Relaxed structures from a DFT study of these cases:
- bulk wurtzite Al0.67Sc0.33N; ordered alloy with zigzag chains of the rarer cation, stress-free
- bulk fcc Pt; stress-free
- a shorted capacitor of wurtzite Al0.67Sc0.33N (0001) between Pt(111) electrodes; 8 cation planes thick, ordered alloy with zigzag chains of the rarer cation, fcc Pt strained to fit the film, abrupt single-domain model

They can include metastable forms, forms that only their symmetry keeps from distorting, and reference structures, such as a clean host or a free molecule. Many lattices were held, and may come from another functional. Learned potentials proposed many of the starting structures, and made any amorphous part.

A periodic stack of film and electrode (16 Al, 23 N, 20 Pt and 8 Sc atoms), relaxed in r2SCAN+rVV10 with its third lattice vector free:
67
Lattice="5.6364 0 0 -2.8182 4.9051 0 1.6244 -2.2074 31.4674" pbc="T T T"
Al 2.846 1.695 0.006
Al 0.028 3.253 0.008
N 2.928 1.811 1.898
N 0.11 3.139 1.899
N 5.51 0.022 2.049
Sc 1.958 0.022 2.318
Al -0.929 1.694 2.45
Al 1.89 3.255 2.449
N 4.634 1.801 4.343
N 1.815 3.148 4.342
N 2.047 0.022 4.543
Sc 5.596 0.021 4.786
Al 2.856 1.702 4.9
Al 0.037 3.246 4.901
N 2.932 1.804 6.796
N 0.113 3.145 6.797
N 5.518 0.021 6.992
Sc 1.966 0.022 7.238
Al 4.711 1.698 7.355
Al 1.893 3.25 7.355
N 4.637 1.793 9.244
N 1.82 3.155 9.246
N 2.038 0.022 9.477
Sc 5.589 0.022 9.735
Al 2.859 1.712 9.811
Al 0.04 3.236 9.809
N 2.947 1.825 11.691
N 0.127 3.123 11.686
N 5.514 0.023 12.036
Sc 2.027 0.02 12.141
Al 4.693 1.746 12.322
Al 1.871 3.206 12.317
N 4.612 1.819 14.212
N 1.788 3.132 14.202
N 2.056 0.018 14.295
Sc 5.618 0.02 14.375
Al 2.826 1.688 14.826
Al 0.016 3.262 14.847
N 2.879 1.836 16.675
N 0.092 3.151 16.72
Sc 2.675 0.08 17.74
Al 4.322 2.419 17.719
Al 1.57 2.663 17.777
Pt 5.888 -1.243 19.494
Pt 4.399 1.074 19.722
Pt 1.541 1.175 19.807
Pt 3.019 -1.369 19.91
Pt 0.192 0.278 22.066
Pt 3.018 0.316 22.1
Pt -1.232 2.746 22.072
Pt 1.645 2.766 22.106
Pt 1.595 -0.528 24.344
Pt 4.419 -0.534 24.335
Pt 0.192 1.923 24.336
Pt 3.009 1.916 24.337
Pt 5.763 -1.382 26.549
Pt 4.461 1.048 26.538
Pt 3.028 -1.294 26.574
Pt 1.595 1.107 26.618
Pt -1.224 2.709 28.579
Pt 0.299 0.134 28.895
Pt 3.114 0.384 28.895
Pt 1.435 2.7 28.99
N 0.578 -0.341 30.919
N 3.396 0.875 30.917
Sc 7.229 -2.186 31.214
N 0.92 2.719 31.152

A periodic stack of film and electrode (16 Al, 23 N, 20 Pt and 8 Sc atoms), relaxed in r2SCAN+rVV10 with its third lattice vector free:
67
Lattice="5.6364 0 0 -2.8182 4.9051 0 -2.3946 1.7609 31.2728" pbc="T T T"
N 3.022 1.887 1.813
N 0.133 3.141 1.809
N -2.925 4.984 1.995
Sc -0.817 4.981 2.267
Al 1.929 3.3 2.406
Al -0.885 1.74 2.473
N -0.96 1.837 4.333
N 1.851 3.18 4.284
N -0.726 4.966 4.442
Sc -2.807 4.956 4.82
Al 2.886 1.734 4.904
Al 0.076 3.296 4.906
N 2.958 1.839 6.783
N 0.146 3.195 6.784
N -2.897 4.965 6.973
Sc -0.815 4.968 7.336
Al -0.894 1.744 7.386
Al 1.925 3.287 7.395
N -0.974 1.843 9.266
N 1.845 3.185 9.272
N -0.741 4.966 9.483
Sc -2.837 4.967 9.81
Al 2.888 1.748 9.89
Al 0.069 3.278 9.89
N 2.967 1.849 11.764
N 0.149 3.174 11.764
N -2.913 4.965 11.961
Sc -0.813 4.964 12.272
Al -0.898 1.744 12.385
Al 1.92 3.28 12.387
N -0.972 1.845 14.261
N 1.847 3.178 14.265
N -0.728 4.963 14.41
Sc -2.813 4.966 14.762
Al 2.885 1.728 14.87
Al 0.065 3.292 14.869
N 2.952 1.825 16.755
N 0.132 3.19 16.753
N -2.922 4.966 16.895
Al -0.9 1.727 17.378
Al 1.923 3.295 17.352
Sc -0.835 4.957 17.395
Pt -1.132 2.66 19.763
Pt 1.696 2.691 19.783
Pt -2.536 5.138 19.766
Pt 0.299 5.131 19.842
Pt 0.275 1.845 22.073
Pt 3.1 1.869 22.096
Pt -1.134 4.317 22.069
Pt 1.71 4.305 22.099
Pt 0.293 3.501 24.282
Pt -3.925 5.969 24.331
Pt -1.128 5.974 24.319
Pt -2.538 3.529 24.352
Pt -1.06 2.767 26.511
Pt 0.355 5.098 26.467
Pt 1.66 2.707 26.596
Pt -2.53 5.15 26.641
Pt 3.22 1.805 28.503
Pt -0.905 4.419 28.811
Pt 0.231 1.83 28.944
Pt 2.022 4.028 29.334
N -0.6 5.005 30.803
Sc -2.425 1.9 31.079
N -0.326 1.901 31.082
Al 0.448 3.574 31.223
Al -2.379 5.132 31.217
